Relaxed structures: WV2MoSe8

Biaxial strain was applied to WV2MoSe8 in the (100) plane. Positive strain is tensile. Indices refer to the conventional cell of the ordered crystal (Cm). The atoms and the rest of the lattice relaxed, so that the only stress is the imposed one.

WV2MoSe8 (Cm), relaxed in r2SCAN+D3(BJ) (VASP):
{"group": "Cm", "cell": {"a": 12.831, "b": 3.308, "c": 11.456, "beta": 98.73}, "sites": [["Mo", "2a", 0.0006, 0, 0.0043], ["Se", "2a", 0.121, 0, 0.357], ["Se", "2a", 0.1278, 0.5, 0.6046], ["Se", "2a", 0.1306, 0, 0.8581], ["Se", "2a", 0.1313, 0.5, 0.1109], ["Se", "2a", 0.3702, 0, 0.0662], ["Se", "2a", 0.3704, 0.5, 0.8139], ["Se", "2a", 0.373, 0, 0.5614], ["Se", "2a", 0.3801, 0.5, 0.3164], ["V", "2a", 0.0002, 0, 0.5086], ["V", "2a", 0.0004, 0.5, 0.2431], ["W", "2a", 0.0004, 0.5, 0.7525]]}

WV2MoSe8 (Cm), -0.8% biaxial strain in the (100) plane, relaxed in r2SCAN+D3(BJ) (VASP):
{"group": "Cm", "cell": {"a": 12.889, "b": 3.282, "c": 11.365, "beta": 98.63}, "sites": [["Mo", "2a", 0.0006, 0, 0.0044], ["Se", "2a", 0.1208, 0, 0.3569], ["Se", "2a", 0.1278, 0.5, 0.6044], ["Se", "2a", 0.1307, 0, 0.8582], ["Se", "2a", 0.1315, 0.5, 0.1111], ["Se", "2a", 0.37, 0, 0.0663], ["Se", "2a", 0.3702, 0.5, 0.8139], ["Se", "2a", 0.3729, 0, 0.5613], ["Se", "2a", 0.3801, 0.5, 0.3163], ["V", "2a", 0.0001, 0, 0.5086], ["V", "2a", 0.0004, 0.5, 0.2429], ["W", "2a", 0.0004, 0.5, 0.7525]]}

WV2MoSe8 (Cm), -0.8% biaxial strain in the (100) plane, relaxed in rev-vdW-DF2 (VASP):
{"group": "Cm", "cell": {"a": 12.851, "b": 3.284, "c": 11.38, "beta": 98.64}, "sites": [["Mo", "2a", 0.0007, 0, 0.0043], ["Se", "2a", 0.1227, 0, 0.3569], ["Se", "2a", 0.1295, 0.5, 0.6046], ["Se", "2a", 0.1328, 0, 0.8588], ["Se", "2a", 0.1332, 0.5, 0.1114], ["Se", "2a", 0.3682, 0.5, 0.8139], ["Se", "2a", 0.3684, 0, 0.0661], ["Se", "2a", 0.3712, 0, 0.561], ["Se", "2a", 0.3783, 0.5, 0.3157], ["V", "2a", 0, 0, 0.5079], ["V", "2a", 0.0004, 0.5, 0.2436], ["W", "2a", 0.0004, 0.5, 0.7528]]}

WV2MoSe8 (Cm), -1.6% biaxial strain in the (100) plane, relaxed in r2SCAN+D3(BJ) (VASP):
{"group": "Cm", "cell": {"a": 12.95, "b": 3.255, "c": 11.273, "beta": 98.52}, "sites": [["Mo", "2a", 0.0006, 0, 0.0045], ["Se", "2a", 0.1207, 0, 0.3569], ["Se", "2a", 0.1278, 0.5, 0.6043], ["Se", "2a", 0.1309, 0, 0.8584], ["Se", "2a", 0.1317, 0.5, 0.1112], ["Se", "2a", 0.3699, 0, 0.0663], ["Se", "2a", 0.3701, 0.5, 0.814], ["Se", "2a", 0.3729, 0, 0.5611], ["Se", "2a", 0.3802, 0.5, 0.3162], ["V", "2a", 0.0001, 0, 0.5087], ["V", "2a", 0.0004, 0.5, 0.2427], ["W", "2a", 0.0004, 0.5, 0.7526]]}

WV2MoSe8 (Cm), -1.6% biaxial strain in the (100) plane, relaxed in rev-vdW-DF2 (VASP):
{"group": "Cm", "cell": {"a": 12.929, "b": 3.258, "c": 11.289, "beta": 98.53}, "sites": [["Mo", "2a", 0.0007, 0, 0.0044], ["Se", "2a", 0.1224, 0, 0.3569], ["Se", "2a", 0.1294, 0.5, 0.6045], ["Se", "2a", 0.1329, 0, 0.8588], ["Se", "2a", 0.1332, 0.5, 0.1115], ["Se", "2a", 0.3681, 0.5, 0.8139], ["Se", "2a", 0.3684, 0, 0.0662], ["Se", "2a", 0.3713, 0, 0.5609], ["Se", "2a", 0.3785, 0.5, 0.3156], ["V", "2a", 0.0001, 0, 0.5079], ["V", "2a", 0.0005, 0.5, 0.2434], ["W", "2a", 0.0004, 0.5, 0.7529]]}

WV2MoSe8 (Cm), -2.4% biaxial strain in the (100) plane, relaxed in r2SCAN+D3(BJ) (VASP):
{"group": "Cm", "cell": {"a": 13.012, "b": 3.229, "c": 11.181, "beta": 98.41}, "sites": [["Mo", "2a", 0.0007, 0, 0.0045], ["Se", "2a", 0.1206, 0, 0.3568], ["Se", "2a", 0.1278, 0.5, 0.6042], ["Se", "2a", 0.1311, 0, 0.8585], ["Se", "2a", 0.1318, 0.5, 0.1113], ["Se", "2a", 0.3698, 0, 0.0664], ["Se", "2a", 0.3699, 0.5, 0.8141], ["Se", "2a", 0.3728, 0, 0.5611], ["Se", "2a", 0.3803, 0.5, 0.3161], ["V", "2a", 0.0001, 0, 0.5087], ["V", "2a", 0.0004, 0.5, 0.2424], ["W", "2a", 0.0005, 0.5, 0.7528]]}

WV2MoSe8 (Cm), -2.4% biaxial strain in the (100) plane, relaxed in rev-vdW-DF2 (VASP):
{"group": "Cm", "cell": {"a": 13.009, "b": 3.231, "c": 11.197, "beta": 98.41}, "sites": [["Mo", "2a", 0.0007, 0, 0.0044], ["Se", "2a", 0.1222, 0, 0.3569], ["Se", "2a", 0.1292, 0.5, 0.6044], ["Se", "2a", 0.133, 0, 0.8589], ["Se", "2a", 0.1332, 0.5, 0.1115], ["Se", "2a", 0.3681, 0.5, 0.814], ["Se", "2a", 0.3685, 0, 0.0662], ["Se", "2a", 0.3714, 0, 0.5609], ["Se", "2a", 0.3787, 0.5, 0.3156], ["V", "2a", 0, 0, 0.508], ["V", "2a", 0.0005, 0.5, 0.2431], ["W", "2a", 0.0004, 0.5, 0.7531]]}

WV2MoSe8 (Cm), -2.4% biaxial strain in the (100) plane, other dimensions held, relaxed in r2SCAN+D3(BJ) (VASP):
{"group": "Cm", "cell": {"a": 12.823, "b": 3.229, "c": 11.181, "beta": 98.53}, "sites": [["Mo", "2a", 0.0007, 0, 0.0045], ["Se", "2a", 0.1222, 0, 0.3571], ["Se", "2a", 0.1295, 0.5, 0.6044], ["Se", "2a", 0.1328, 0, 0.8587], ["Se", "2a", 0.1335, 0.5, 0.1117], ["Se", "2a", 0.3682, 0, 0.0662], ["Se", "2a", 0.3682, 0.5, 0.8138], ["Se", "2a", 0.3711, 0, 0.5607], ["Se", "2a", 0.3787, 0.5, 0.316], ["V", "2a", 0.0001, 0, 0.5087], ["V", "2a", 0.0004, 0.5, 0.2426], ["W", "2a", 0.0004, 0.5, 0.7527]]}

WV2MoSe8 (Cm), -2.4% biaxial strain in the (100) plane, other dimensions held, relaxed in rev-vdW-DF2 (VASP):
{"group": "Cm", "cell": {"a": 12.77, "b": 3.231, "c": 11.197, "beta": 98.55}, "sites": [["Mo", "2a", 0.0007, 0, 0.0044], ["Se", "2a", 0.1242, 0, 0.3572], ["Se", "2a", 0.1314, 0.5, 0.6046], ["Se", "2a", 0.1351, 0, 0.8592], ["Se", "2a", 0.1354, 0.5, 0.112], ["Se", "2a", 0.366, 0.5, 0.8136], ["Se", "2a", 0.3664, 0, 0.066], ["Se", "2a", 0.3692, 0, 0.5604], ["Se", "2a", 0.3767, 0.5, 0.3154], ["V", "2a", 0.0005, 0.5, 0.2433], ["V", "2a", 0.5, 0.5, 0.5079], ["W", "2a", 0.0004, 0.5, 0.7529]]}
